Relaxed structures from a DFT study of these cases:
- tetrakis(dimethylamido)molybdenum adsorbed on a full inhibitor layer of aniline (bound by aniline → C6H6N* + ½ H2; 2.0 per nm²) on bare W(110)
- the reaction Mo(NMe2)4 → C8H23MoN4* + H* (by C-H scission; Mo(NMe2)4 = tetrakis(dimethylamido)molybdenum) at a full inhibitor layer of aniline (bound by aniline → C6H6N* + ½ H2; 2.0 per nm²) on bare W(110)
- the reaction [C6H5N]H* + Mo(NMe2)4 → [C6H5N]Mo(NMe2)3* + HNMe2 (Mo(NMe2)4 = tetrakis(dimethylamido)molybdenum) at a full inhibitor layer of aniline (bound by aniline → C6H6N* + ½ H2; 2.0 per nm²) on bare W(110)
- the reaction Mo(NMe2)4 → Mo(NMe2)3* + NMe2* (Mo(NMe2)4 = tetrakis(dimethylamido)molybdenum) at a full inhibitor layer of aniline (bound by aniline → C6H6N* + ½ H2; 2.0 per nm²) on bare W(110)
- tetrakis(dimethylamido)molybdenum adsorbed on a full inhibitor layer of aniline (bound by aniline → C6H6N* + ½ H2; 2.0 per nm²), less one molecule per cell, on bare W(110)
- the reaction Mo(NMe2)4 → Mo(NMe2)3* + NMe2* (Mo(NMe2)4 = tetrakis(dimethylamido)molybdenum) at a full inhibitor layer of aniline (bound by aniline → C6H6N* + ½ H2; 2.0 per nm²), less one molecule per cell, on bare W(110)

They can include metastable forms and reference structures, such as a clean host or a free molecule. Learned potentials proposed many of the starting structures, and made any amorphous part.

A slab (C26H42MoN7W84), relaxed in r2SCAN+rVV10 with the first 42 atoms held:
160
Lattice="12.9382 0 0 -5.9863 11.47 0 0 0 30" pbc="T T F"
W 3.862 0.273 6
W 11.586 0.819 6
W 6.373 1.365 6
W 1.159 1.912 6
W 8.883 2.458 6
W 3.669 3.004 6
W -1.545 3.55 6
W 6.179 4.096 6
W 0.965 4.643 6
W 8.69 5.189 6
W 3.476 5.735 6
W -1.738 6.281 6
W 5.986 6.827 6
W 0.772 7.374 6
W 8.497 7.92 6
W 3.283 8.466 6
W -1.931 9.012 6
W 5.793 9.558 6
W 0.579 10.104 6
W -4.635 10.651 6
W 3.09 11.197 6
W 0 0 8.235
W 7.724 0.546 8.235
W 2.51 1.092 8.235
W 10.235 1.639 8.235
W 5.021 2.185 8.235
W -0.193 2.731 8.235
W 7.531 3.277 8.235
W 2.317 3.823 8.235
W 10.042 4.37 8.235
W 4.828 4.916 8.235
W -0.386 5.462 8.235
W 7.338 6.008 8.235
W 2.124 6.554 8.235
W -3.09 7.101 8.235
W 4.635 7.647 8.235
W -0.579 8.193 8.235
W 7.145 8.739 8.235
W 1.931 9.285 8.235
W -3.283 9.832 8.235
W 4.441 10.378 8.235
W -0.772 10.924 8.235
W 6.378 1.34 10.449
W 8.869 2.476 10.44
W -1.714 6.274 10.446
W 8.479 7.948 10.45
W 3.851 0.261 10.501
W 11.591 0.832 10.477
W 1.174 1.907 10.504
W 3.689 3.008 10.508
W -1.562 3.547 10.476
W 6.182 4.081 10.467
W 0.944 4.629 10.453
W 8.692 5.214 10.456
W 3.478 5.722 10.481
W 5.965 6.815 10.486
W 0.776 7.379 10.454
W 3.298 8.484 10.47
W -1.953 8.996 10.484
W 5.794 9.582 10.496
W 0.574 10.088 10.469
W -4.638 10.665 10.48
W 3.101 11.208 10.474
W 7.507 3.273 12.531
W 7.693 0.526 12.607
W -0.428 5.451 12.634
W 7.369 5.972 12.648
W 2.143 6.582 12.576
W -3.096 7.008 12.611
W 7.152 8.723 12.597
W 1.98 9.287 12.626
W -0.722 10.867 12.606
W 2.559 1.047 12.709
W 10.164 1.657 12.689
W 5.036 2.136 12.688
W 2.233 3.922 12.714
W 10.08 4.376 12.699
W 4.674 7.643 12.661
W -0.503 8.149 12.674
W 4.462 10.378 12.698
W 0.019 0.025 12.758
W -0.186 2.753 12.75
W 4.96 4.891 12.824
W -3.272 9.866 12.804
N 3.757 1.838 14.406
N 9.943 3.094 14.443
N -0.548 6.884 14.408
C 8.661 7.146 14.528
C 3.774 3.25 14.646
C 2.604 5.425 14.573
C 3.984 6.049 14.581
C -1.829 7.471 14.598
C -4.417 8.63 14.589
C 10.924 2.126 14.733
C -2.958 6.576 14.745
C 10.446 0.753 14.804
C 2.516 3.962 14.825
C 5.472 11.161 14.751
C 0.316 1.414 14.891
C -0.619 2.522 14.904
H 9.061 2.882 14.9
H 7.818 6.542 14.906
H 4.032 7.12 14.863
C -1.964 8.906 14.882
C 12.849 0.04 14.964
C 5.028 3.868 15.003
H 7.547 8.97 14.971
C -3.283 9.45 15.006
C 5.108 5.273 15.077
H 1.834 5.968 15.134
H 0.145 7.15 15.104
H 5.189 10.175 15.131
H 4.144 1.273 15.156
H 1.326 1.618 15.226
H -2.811 5.604 15.204
H 9.513 0.552 15.324
H 5.86 3.246 15.316
H 1.449 9.348 15.266
H -1.138 9.425 15.364
H -0.404 3.392 15.52
H 5.961 5.763 15.523
H -5.42 10.82 15.474
H 1.808 3.596 15.565
H -3.433 10.339 15.606
H 3.076 9.43 15.949
H 2.163 7.916 16.06
C 2.076 9.002 16.113
H 0.745 11.227 16.666
H -2.404 7.505 17.168
H 3.312 5.594 17.329
H -1.052 6.365 17.303
N 1.542 9.403 17.4
H 2.349 11.352 17.405
C 1.376 10.844 17.483
H 3.591 7.273 17.824
C -1.74 6.992 17.874
H 1.239 4.45 18.112
C 3.173 6.317 18.145
H 0.924 11.123 18.438
H -2.366 6.334 18.495
N 1.761 6.46 18.473
H -2.482 9.453 18.545
N -1.009 7.936 18.702
Mo 0.911 8.174 18.757
C 1.2 5.194 18.921
H 3.751 5.958 19.008
H 0.159 5.325 19.215
C -1.911 8.905 19.308
H 1.757 4.779 19.774
H 3.06 9.929 19.797
H -1.349 9.624 19.908
H -2.637 8.407 19.965
N 1.394 8.87 20.502
C 2.611 9.627 20.744
H 3.351 9.043 21.309
H 2.397 10.534 21.326
H -0.116 7.839 21.529
C 0.791 8.409 21.74
H 1.474 7.77 22.317
H 0.519 9.259 22.381

A slab (C26H42MoN7W84), relaxed in r2SCAN+rVV10 with the first 42 atoms held:
160
Lattice="12.9382 0 0 -5.9863 11.47 0 0 0 30" pbc="T T F"
W 3.862 0.273 6
W 11.586 0.819 6
W 6.373 1.365 6
W 1.159 1.912 6
W 8.883 2.458 6
W 3.669 3.004 6
W -1.545 3.55 6
W 6.179 4.096 6
W 0.965 4.643 6
W 8.69 5.189 6
W 3.476 5.735 6
W -1.738 6.281 6
W 5.986 6.827 6
W 0.772 7.374 6
W 8.497 7.92 6
W 3.283 8.466 6
W -1.931 9.012 6
W 5.793 9.558 6
W 0.579 10.104 6
W -4.635 10.651 6
W 3.09 11.197 6
W 0 0 8.235
W 7.724 0.546 8.235
W 2.51 1.092 8.235
W 10.235 1.639 8.235
W 5.021 2.185 8.235
W -0.193 2.731 8.235
W 7.531 3.277 8.235
W 2.317 3.823 8.235
W 10.042 4.37 8.235
W 4.828 4.916 8.235
W -0.386 5.462 8.235
W 7.338 6.008 8.235
W 2.124 6.554 8.235
W -3.09 7.101 8.235
W 4.635 7.647 8.235
W -0.579 8.193 8.235
W 7.145 8.739 8.235
W 1.931 9.285 8.235
W -3.283 9.832 8.235
W 4.441 10.378 8.235
W -0.772 10.924 8.235
W 6.379 1.339 10.449
W 8.87 2.475 10.44
W -1.716 6.276 10.45
W 3.85 0.262 10.499
W 11.59 0.833 10.478
W 1.173 1.907 10.505
W 3.689 3.008 10.506
W -1.562 3.547 10.477
W 6.184 4.081 10.464
W 0.942 4.629 10.453
W 8.692 5.216 10.458
W 3.478 5.723 10.479
W 5.966 6.816 10.484
W 0.774 7.378 10.456
W 8.481 7.947 10.451
W 3.298 8.484 10.467
W -1.952 8.995 10.487
W 5.794 9.583 10.493
W 0.574 10.088 10.469
W -4.638 10.665 10.479
W 3.1 11.209 10.475
W 7.509 3.269 12.529
W 7.696 0.523 12.61
W -0.431 5.451 12.638
W 7.37 5.972 12.648
W 2.141 6.586 12.576
W -3.097 7.007 12.624
W 7.149 8.724 12.596
W 1.985 9.286 12.622
W -0.72 10.865 12.603
W 2.557 1.048 12.705
W 10.163 1.656 12.692
W 5.04 2.137 12.682
W 2.232 3.925 12.713
W 10.081 4.374 12.698
W 4.675 7.642 12.657
W -0.497 8.149 12.684
W 4.459 10.375 12.698
W 0.017 0.025 12.759
W -0.186 2.753 12.752
W 4.961 4.89 12.813
W -3.272 9.866 12.798
N 3.756 1.842 14.393
N 9.945 3.096 14.445
N -0.556 6.876 14.414
C 8.657 7.147 14.542
C 3.779 3.253 14.641
C 2.615 5.429 14.568
C 3.996 6.05 14.57
C -1.834 7.466 14.621
C -4.418 8.632 14.584
C 10.923 2.125 14.737
C 5.47 11.16 14.746
C 10.443 0.752 14.807
C 2.523 3.968 14.823
C -2.964 6.579 14.773
H 4.047 7.123 14.845
C 0.315 1.41 14.893
C -0.618 2.519 14.907
H 9.062 2.887 14.905
H 7.811 6.552 14.922
C -1.967 8.905 14.884
C 12.848 0.037 14.965
C 5.037 3.87 14.987
H 7.543 8.976 14.956
C -3.285 9.455 14.998
H 4.127 1.27 15.144
C 5.119 5.274 15.064
H 1.849 5.983 15.121
H 0.141 7.119 15.112
H 5.185 10.171 15.117
H 1.325 1.613 15.23
H -2.82 5.598 15.212
H 9.513 0.548 15.334
H 5.874 3.252 15.288
H -1.143 9.426 15.365
H -0.403 3.386 15.525
H 5.976 5.762 15.507
H -5.424 10.816 15.479
H 1.818 3.605 15.567
H 2.751 9.379 15.581
H -3.435 10.348 15.59
H 6.583 1.061 15.946
H 1.146 8.844 16.089
H 2.552 7.777 16.319
C 2.205 8.82 16.359
H -0.669 11.446 16.545
C 5.942 0.834 16.815
H 5.287 1.702 16.986
H 4.296 10.242 17.299
H -1.333 7.429 17.37
H 8.291 1.869 17.558
N 2.397 9.373 17.688
H -2.672 9.47 17.746
H 4.339 8.594 17.949
N 6.702 0.536 18.013
C 3.806 9.554 18.002
H 0.304 7.342 18.056
C -0.703 7.732 18.219
N -0.669 9.182 18.337
C 7.584 1.634 18.369
H 7.007 2.547 18.576
C -1.998 9.724 18.575
Mo 0.952 10.194 18.659
H -1.952 10.812 18.66
H 3.92 9.953 19.012
H -1.118 7.257 19.119
H 8.158 1.383 19.263
H -2.444 9.322 19.497
H 2.446 8.419 20.511
N 1.37 10.217 20.551
H 6.241 0.478 20.941
C 2.023 9.115 21.237
C 0.753 11.144 21.485
H 1.326 8.563 21.883
H 2.84 9.481 21.875
H 7.496 0.124 22.144
H 0.013 10.648 22.129

A slab (C26H42MoN7W84), relaxed in r2SCAN+rVV10 with the first 42 atoms held:
160
Lattice="12.9382 0 0 -5.9863 11.47 0 0 0 30" pbc="T T F"
W 3.862 0.273 6
W 11.586 0.819 6
W 6.373 1.365 6
W 1.159 1.912 6
W 8.883 2.458 6
W 3.669 3.004 6
W -1.545 3.55 6
W 6.179 4.096 6
W 0.965 4.643 6
W 8.69 5.189 6
W 3.476 5.735 6
W -1.738 6.281 6
W 5.986 6.827 6
W 0.772 7.374 6
W 8.497 7.92 6
W 3.283 8.466 6
W -1.931 9.012 6
W 5.793 9.558 6
W 0.579 10.104 6
W -4.635 10.651 6
W 3.09 11.197 6
W 0 0 8.235
W 7.724 0.546 8.235
W 2.51 1.092 8.235
W 10.235 1.639 8.235
W 5.021 2.185 8.235
W -0.193 2.731 8.235
W 7.531 3.277 8.235
W 2.317 3.823 8.235
W 10.042 4.37 8.235
W 4.828 4.916 8.235
W -0.386 5.462 8.235
W 7.338 6.008 8.235
W 2.124 6.554 8.235
W -3.09 7.101 8.235
W 4.635 7.647 8.235
W -0.579 8.193 8.235
W 7.145 8.739 8.235
W 1.931 9.285 8.235
W -3.283 9.832 8.235
W 4.441 10.378 8.235
W -0.772 10.924 8.235
W 0.943 4.641 10.434
W -1.719 6.27 10.435
W 8.48 7.945 10.429
W 3.856 0.262 10.502
W 11.596 0.828 10.464
W 6.383 1.339 10.477
W 1.178 1.91 10.491
W 8.854 2.46 10.464
W 3.689 3.012 10.496
W -1.569 3.541 10.465
W 6.177 4.075 10.463
W 8.681 5.193 10.452
W 3.472 5.732 10.469
W 5.962 6.808 10.465
W 0.784 7.412 10.469
W 3.293 8.498 10.485
W -1.947 8.999 10.491
W 5.792 9.583 10.473
W 0.582 10.107 10.502
W -4.626 10.663 10.466
W 3.084 11.185 10.516
W 10.199 1.632 12.645
W 7.495 3.256 12.613
W -0.446 5.444 12.602
W 7.355 5.949 12.612
W 2.135 6.6 12.567
W -3.11 7.005 12.567
W 4.695 7.645 12.601
W 7.157 8.712 12.565
W -0.729 10.863 12.632
W 0.07 0.015 12.705
W 2.573 1.068 12.708
W 5.034 2.156 12.668
W -0.177 2.764 12.722
W 2.216 3.927 12.681
W 10.069 4.353 12.699
W -0.505 8.162 12.664
W 4.505 10.383 12.686
W 7.649 0.56 12.791
W 4.925 4.897 12.804
W -3.268 9.854 12.806
W 2.019 9.298 12.969
N -0.642 6.798 14.345
N 3.745 1.927 14.366
N 10.057 3.007 14.4
C 8.563 7.082 14.437
C 2.489 5.449 14.533
C 3.847 6.109 14.52
C 11.086 2.07 14.621
C 3.729 3.338 14.592
C -1.933 7.36 14.567
C 8.4 8.559 14.564
C 10.651 0.66 14.669
C -3.064 6.479 14.68
C 5.729 11.128 14.711
C 0.486 1.45 14.84
C 2.447 3.997 14.792
H 7.695 6.475 14.759
H 3.855 7.163 14.786
C 0.129 0.075 14.933
C -0.492 2.517 14.877
H 9.176 2.762 14.861
C -2.098 8.777 14.865
C 4.95 3.995 14.984
H 7.443 8.884 14.999
N 2.272 8.988 14.983
C -3.393 9.344 14.99
H 4.249 1.42 15.087
C 4.982 5.392 15.05
H 10.014 5.488 15.094
H 1.71 5.984 15.083
H 0.015 6.925 15.105
H 4.359 8.885 15.14
H 5.508 10.163 15.138
H 9.748 0.432 15.22
H 1.494 1.682 15.159
H 8.033 4.479 15.195
H 5.799 3.422 15.319
H 0.259 8.785 15.444
H -1.303 9.3 15.355
H -5.168 10.865 15.4
H -0.333 3.387 15.506
H 1.763 3.612 15.542
H 5.806 5.931 15.491
H -3.522 10.191 15.647
Mo 7.304 1.418 15.776
C 3.486 9.043 15.775
H -0.312 10.71 15.786
C 1.217 8.709 15.927
H -1.981 11.23 16.081
C 8.054 4.403 16.286
H 3.578 10.019 16.266
H 1.332 7.694 16.352
C -0.957 11.26 16.474
N 5.522 1.137 16.563
H 9.079 4.576 16.643
H 3.483 8.272 16.563
N 7.565 3.12 16.713
H 7.435 5.209 16.709
H 1.245 9.388 16.778
H 10.06 1.968 16.916
N 8.495 0.546 17.094
H 3.634 1.868 17.137
H 10.587 0.363 17.417
C 4.69 1.946 17.433
H 4.972 2.993 17.395
H -0.967 10.742 17.448
C 9.78 1.102 17.513
H 0.992 10.843 17.98
C 7.432 3.157 18.166
C 2.002 11.189 18.175
H 2.642 10.311 18.345
H 4.757 1.597 18.475
H 6.723 3.941 18.468
H 9.735 1.406 18.566
H 7.084 2.208 18.565
H 8.394 3.406 18.631
H 7.972 0.286 19.118

A slab (C26H42MoN7W84), relaxed in r2SCAN+rVV10 with the first 42 atoms held:
160
Lattice="12.9382 0 0 -5.9863 11.47 0 0 0 30" pbc="T T F"
W 3.862 0.273 6
W 11.586 0.819 6
W 6.373 1.365 6
W 1.159 1.912 6
W 8.883 2.458 6
W 3.669 3.004 6
W -1.545 3.55 6
W 6.179 4.096 6
W 0.965 4.643 6
W 8.69 5.189 6
W 3.476 5.735 6
W -1.738 6.281 6
W 5.986 6.827 6
W 0.772 7.374 6
W 8.497 7.92 6
W 3.283 8.466 6
W -1.931 9.012 6
W 5.793 9.558 6
W 0.579 10.104 6
W -4.635 10.651 6
W 3.09 11.197 6
W 0 0 8.235
W 7.724 0.546 8.235
W 2.51 1.092 8.235
W 10.235 1.639 8.235
W 5.021 2.185 8.235
W -0.193 2.731 8.235
W 7.531 3.277 8.235
W 2.317 3.823 8.235
W 10.042 4.37 8.235
W 4.828 4.916 8.235
W -0.386 5.462 8.235
W 7.338 6.008 8.235
W 2.124 6.554 8.235
W -3.09 7.101 8.235
W 4.635 7.647 8.235
W -0.579 8.193 8.235
W 7.145 8.739 8.235
W 1.931 9.285 8.235
W -3.283 9.832 8.235
W 4.441 10.378 8.235
W -0.772 10.924 8.235
W 8.866 2.472 10.448
W 0.941 4.636 10.45
W -1.714 6.273 10.445
W 8.482 7.946 10.443
W 3.849 0.262 10.493
W 11.592 0.831 10.466
W 6.376 1.341 10.459
W 1.172 1.908 10.499
W 3.688 3.009 10.504
W -1.561 3.546 10.476
W 6.184 4.079 10.458
W 8.693 5.204 10.461
W 3.47 5.729 10.476
W 5.966 6.811 10.473
W 0.79 7.404 10.47
W 3.295 8.492 10.481
W -1.953 8.996 10.48
W 5.791 9.578 10.487
W 0.576 10.092 10.477
W -4.638 10.662 10.473
W 3.085 11.187 10.496
W 7.645 0.556 12.63
W 7.505 3.272 12.558
W -0.427 5.461 12.631
W 7.378 5.961 12.641
W 2.159 6.598 12.572
W -3.096 7.009 12.607
W 4.694 7.631 12.633
W 7.151 8.709 12.582
W -0.759 10.875 12.588
W 0.034 0.02 12.739
W 2.549 1.045 12.703
W 10.184 1.641 12.651
W 5.007 2.148 12.689
W -0.18 2.758 12.747
W 2.232 3.915 12.702
W 10.082 4.368 12.706
W -0.514 8.175 12.65
W 4.492 10.381 12.678
W 4.957 4.899 12.781
W -3.281 9.855 12.8
W 1.989 9.313 12.893
N 3.729 1.797 14.41
N 9.959 3.028 14.411
N -0.559 6.916 14.395
C 8.641 7.123 14.508
C 3.751 3.205 14.634
C 2.61 5.394 14.558
C 3.988 6.006 14.563
C -1.856 7.467 14.601
C -4.465 8.603 14.579
C 10.502 0.689 14.732
C 10.963 2.079 14.678
C -2.972 6.561 14.744
C 5.555 11.126 14.728
H 9.053 2.759 14.818
C 2.511 3.938 14.819
C 0.36 1.413 14.882
C -0.596 2.501 14.9
C 5.025 3.821 14.904
H 7.794 6.512 14.864
H 4.045 7.056 14.861
C -2.029 8.895 14.883
N 2.076 9.471 14.922
C 12.916 0.037 14.953
C 5.114 5.223 15.021
H 7.493 8.928 14.962
C -3.343 9.429 15.002
H 4.192 1.256 15.139
H 1.844 5.959 15.101
H 0.139 7.195 15.081
H 5.304 10.147 15.125
H 0.275 10.528 15.14
H 1.367 1.628 15.217
H 5.888 3.206 15.158
H -2.816 5.582 15.184
H 9.57 0.487 15.257
H 3.997 8.718 15.306
H -1.225 9.425 15.369
H -5.341 10.82 15.449
H -0.411 3.368 15.529
H 1.783 3.578 15.539
H 5.975 5.698 15.464
H -3.494 10.319 15.599
C 1.05 10.063 15.744
H 8.11 4.495 15.78
C 3.114 9.047 15.845
H 0.609 9.314 16.428
H 1.492 10.839 16.4
H 2.763 8.232 16.5
H 3.41 9.881 16.498
Mo 7.218 1.71 16.723
C 8.061 4.615 16.864
H 9.986 2.374 17.091
H 7.52 5.546 17.089
H 3.44 2.192 17.152
H 9.084 4.743 17.25
H -2.06 11.27 17.241
N 5.379 1.339 17.274
H 4.758 3.359 17.351
N 7.399 3.477 17.466
H -0.402 10.724 17.531
H 10.748 0.866 17.58
C 4.409 2.371 17.636
C 4.878 0.053 17.731
N 8.639 0.89 17.753
C 9.929 1.559 17.816
H 4.235 2.354 18.722
H 3.273 10.583 18.699
H 1.529 10.898 18.748
H 4.683 0.077 18.814
H 10.103 1.974 18.818
C 2.51 11.368 18.795
C 7.171 3.706 18.886
H 6.504 4.566 19.044
H 6.714 2.827 19.343
H 8.112 3.922 19.41
H 8.617 0.352 19.79

A slab (C26H42MoN7W84), relaxed in r2SCAN+rVV10 with the first 42 atoms held:
160
Lattice="12.9382 0 0 -5.9863 11.47 0 0 0 30" pbc="T T F"
W 3.862 0.273 6
W 11.586 0.819 6
W 6.373 1.365 6
W 1.159 1.912 6
W 8.883 2.458 6
W 3.669 3.004 6
W -1.545 3.55 6
W 6.179 4.096 6
W 0.965 4.643 6
W 8.69 5.189 6
W 3.476 5.735 6
W -1.738 6.281 6
W 5.986 6.827 6
W 0.772 7.374 6
W 8.497 7.92 6
W 3.283 8.466 6
W -1.931 9.012 6
W 5.793 9.558 6
W 0.579 10.104 6
W -4.635 10.651 6
W 3.09 11.197 6
W 0 0 8.235
W 7.724 0.546 8.235
W 2.51 1.092 8.235
W 10.235 1.639 8.235
W 5.021 2.185 8.235
W -0.193 2.731 8.235
W 7.531 3.277 8.235
W 2.317 3.823 8.235
W 10.042 4.37 8.235
W 4.828 4.916 8.235
W -0.386 5.462 8.235
W 7.338 6.008 8.235
W 2.124 6.554 8.235
W -3.09 7.101 8.235
W 4.635 7.647 8.235
W -0.579 8.193 8.235
W 7.145 8.739 8.235
W 1.931 9.285 8.235
W -3.283 9.832 8.235
W 4.441 10.378 8.235
W -0.772 10.924 8.235
W 6.373 1.338 10.445
W 8.869 2.471 10.443
W 0.942 4.632 10.449
W -1.717 6.273 10.446
W 3.85 0.26 10.495
W 11.589 0.836 10.472
W 1.173 1.907 10.499
W 3.688 3.007 10.504
W -1.565 3.545 10.476
W 6.182 4.081 10.462
W 8.692 5.214 10.456
W 3.475 5.726 10.479
W 5.966 6.813 10.483
W 0.784 7.395 10.465
W 8.478 7.946 10.451
W 3.302 8.485 10.475
W -1.956 8.991 10.48
W 5.791 9.58 10.492
W 0.572 10.087 10.47
W -4.638 10.665 10.472
W 3.091 11.196 10.489
W 7.508 3.274 12.528
W 7.675 0.523 12.605
W -0.437 5.445 12.632
W 7.371 5.973 12.648
W 2.138 6.565 12.566
W -3.109 6.998 12.624
W 7.157 8.728 12.591
W -0.738 10.868 12.585
W 0.024 0.021 12.746
W 2.559 1.048 12.708
W 10.171 1.649 12.694
W 5.023 2.144 12.684
W -0.18 2.755 12.742
W 2.247 3.911 12.709
W 10.08 4.37 12.7
W 4.681 7.605 12.672
W -0.519 8.152 12.657
W 4.476 10.401 12.685
W 4.962 4.901 12.81
W 1.954 9.285 12.824
W -3.275 9.861 12.794
H 3.769 9.008 13.733
N 3.761 1.802 14.413
N 9.984 3.093 14.447
N -0.553 6.871 14.381
C 2.634 5.399 14.573
C 4.011 6.021 14.595
C 8.66 7.149 14.55
C -1.83 7.466 14.601
C -4.413 8.633 14.584
C 10.988 2.14 14.719
C 3.785 3.212 14.651
C 10.521 0.763 14.802
C 2.537 3.938 14.822
C -2.96 6.583 14.775
C -1.961 8.912 14.847
C 5.544 11.176 14.774
C 0.377 1.433 14.863
C -0.56 2.542 14.897
H 9.114 2.869 14.923
H 7.814 6.557 14.935
H 4.06 7.074 14.926
C -0.024 0.06 14.962
H 7.587 0.416 14.998
C 5.052 3.823 14.971
H 7.548 8.983 14.953
C -3.28 9.458 14.988
C 5.14 5.23 15.057
H 1.864 5.951 15.124
H 0.147 7.111 15.077
C 1.748 9.091 15.101
H 4.154 1.236 15.161
H 1.39 1.636 15.187
H -2.811 5.603 15.215
H 5.25 10.205 15.161
H 9.608 0.554 15.339
H 5.885 3.198 15.274
H 0.689 8.93 15.335
H -1.143 9.441 15.33
H 2.28 8.166 15.38
H -0.345 3.408 15.517
H 6.002 5.703 15.505
H -5.341 10.844 15.46
H 1.819 3.577 15.553
H -3.42 10.339 15.601
N 2.231 10.137 16.02
H 0.377 11.166 16.038
C 1.463 11.35 15.969
H 5.695 7.858 16.284
H 7.747 0.562 16.771
H 5.35 9.443 16.983
C 5.349 8.37 17.197
H 1.064 6.736 17.323
H -0.581 7.419 17.304
H 4.312 5.844 17.566
N 4.03 7.936 17.613
Mo 2.604 9.266 17.71
H 10.061 0.329 17.8
C 0.333 7.303 17.905
H 6.096 8.194 17.985
C 4.038 6.644 18.268
N 0.89 8.585 18.298
H -0.985 9.579 18.317
H 3.047 6.418 18.663
H 0.066 6.704 18.788
C 9.947 0.165 18.875
C -0.11 9.411 18.962
H 4.757 6.615 19.101
N 3.1 10.491 19.122
H 0.316 10.377 19.231
H 10.948 0.026 19.309
H 9.523 1.079 19.316
H -0.472 8.924 19.878
C 3.001 10.187 20.54
H 2.352 9.324 20.696
H 3.984 9.966 20.98
H 2.58 11.038 21.092

A slab (C26H42MoN7W84), relaxed in r2SCAN+rVV10 with the first 42 atoms held:
160
Lattice="12.9382 0 0 -5.9863 11.47 0 0 0 30" pbc="T T F"
W 3.862 0.273 6
W 11.586 0.819 6
W 6.373 1.365 6
W 1.159 1.912 6
W 8.883 2.458 6
W 3.669 3.004 6
W -1.545 3.55 6
W 6.179 4.096 6
W 0.965 4.643 6
W 8.69 5.189 6
W 3.476 5.735 6
W -1.738 6.281 6
W 5.986 6.827 6
W 0.772 7.374 6
W 8.497 7.92 6
W 3.283 8.466 6
W -1.931 9.012 6
W 5.793 9.558 6
W 0.579 10.104 6
W -4.635 10.651 6
W 3.09 11.197 6
W 0 0 8.235
W 7.724 0.546 8.235
W 2.51 1.092 8.235
W 10.235 1.639 8.235
W 5.021 2.185 8.235
W -0.193 2.731 8.235
W 7.531 3.277 8.235
W 2.317 3.823 8.235
W 10.042 4.37 8.235
W 4.828 4.916 8.235
W -0.386 5.462 8.235
W 7.338 6.008 8.235
W 2.124 6.554 8.235
W -3.09 7.101 8.235
W 4.635 7.647 8.235
W -0.579 8.193 8.235
W 7.145 8.739 8.235
W 1.931 9.285 8.235
W -3.283 9.832 8.235
W 4.441 10.378 8.235
W -0.772 10.924 8.235
W 6.373 1.338 10.445
W 8.869 2.471 10.442
W 0.942 4.632 10.449
W -1.717 6.273 10.446
W 3.849 0.26 10.496
W 11.589 0.836 10.472
W 1.174 1.907 10.5
W 3.689 3.007 10.504
W -1.565 3.545 10.476
W 6.182 4.081 10.462
W 8.692 5.214 10.456
W 3.475 5.726 10.479
W 5.966 6.813 10.483
W 0.784 7.395 10.465
W 8.478 7.947 10.451
W 3.302 8.485 10.475
W -1.956 8.991 10.479
W 5.791 9.58 10.492
W 0.571 10.087 10.471
W -4.639 10.665 10.471
W 3.091 11.195 10.489
W 7.508 3.275 12.528
W 7.675 0.524 12.604
W -0.437 5.446 12.633
W 7.371 5.974 12.648
W 2.138 6.566 12.567
W -3.108 6.998 12.624
W 7.157 8.728 12.591
W -0.738 10.869 12.585
W 0.024 0.02 12.745
W 2.559 1.048 12.708
W 10.17 1.65 12.693
W 5.023 2.146 12.684
W -0.18 2.755 12.741
W 2.247 3.912 12.71
W 10.08 4.37 12.7
W 4.681 7.606 12.672
W -0.52 8.152 12.658
W 4.476 10.401 12.685
W 4.962 4.902 12.81
W 1.954 9.286 12.824
W -3.277 9.862 12.793
H 3.77 9.009 13.733
N 3.761 1.802 14.414
N 9.985 3.093 14.447
N -0.552 6.871 14.382
C 2.634 5.399 14.575
C 4.011 6.022 14.597
C 8.661 7.15 14.551
C -1.829 7.466 14.602
C -4.411 8.635 14.585
C 10.989 2.14 14.717
C 3.785 3.212 14.651
C 10.522 0.764 14.799
C 2.537 3.938 14.823
C -2.959 6.584 14.775
C -1.959 8.913 14.847
C 5.545 11.176 14.772
C 0.378 1.432 14.861
C -0.559 2.541 14.896
H 9.116 2.869 14.925
H 7.815 6.559 14.937
H 4.059 7.074 14.927
C -0.023 0.059 14.96
H 7.586 0.424 14.999
C 5.052 3.823 14.97
H 7.551 8.985 14.956
C -3.277 9.46 14.987
C 5.14 5.23 15.057
H 1.864 5.951 15.127
H 0.149 7.113 15.078
C 1.751 9.096 15.103
H 4.153 1.236 15.161
H 1.391 1.636 15.184
H -2.811 5.604 15.215
H 5.25 10.206 15.16
H 9.608 0.555 15.335
H 5.885 3.198 15.274
H 0.692 8.937 15.343
H -1.141 9.442 15.33
H 2.282 8.172 15.384
H -0.343 3.407 15.516
H 6.002 5.703 15.505
H -5.34 10.844 15.459
H 1.819 3.577 15.554
H -3.416 10.34 15.602
N 2.239 10.145 16.016
H 0.382 11.169 16.042
C 1.467 11.356 15.968
H 5.696 7.858 16.285
H 7.753 0.569 16.77
H 5.375 9.446 16.989
C 5.361 8.372 17.201
H 1.059 6.804 17.318
H -0.575 7.513 17.31
H 4.282 5.859 17.542
N 4.039 7.955 17.622
H 10.114 0.345 17.749
Mo 2.625 9.298 17.715
C 0.337 7.371 17.91
H 6.11 8.186 17.985
C 4.031 6.654 18.259
N 0.912 8.638 18.327
H -0.954 9.643 18.398
H 3.039 6.442 18.661
C 10.013 0.196 18.828
H 0.06 6.761 18.781
C -0.071 9.456 19.025
H 4.757 6.601 19.084
N 3.149 10.541 19.103
H 11.017 0.043 19.25
H 9.613 1.123 19.263
H 0.365 10.415 19.306
H -0.422 8.954 19.937
C 3.068 10.258 20.526
H 2.412 9.405 20.704
H 4.054 10.033 20.955
H 2.664 11.122 21.072
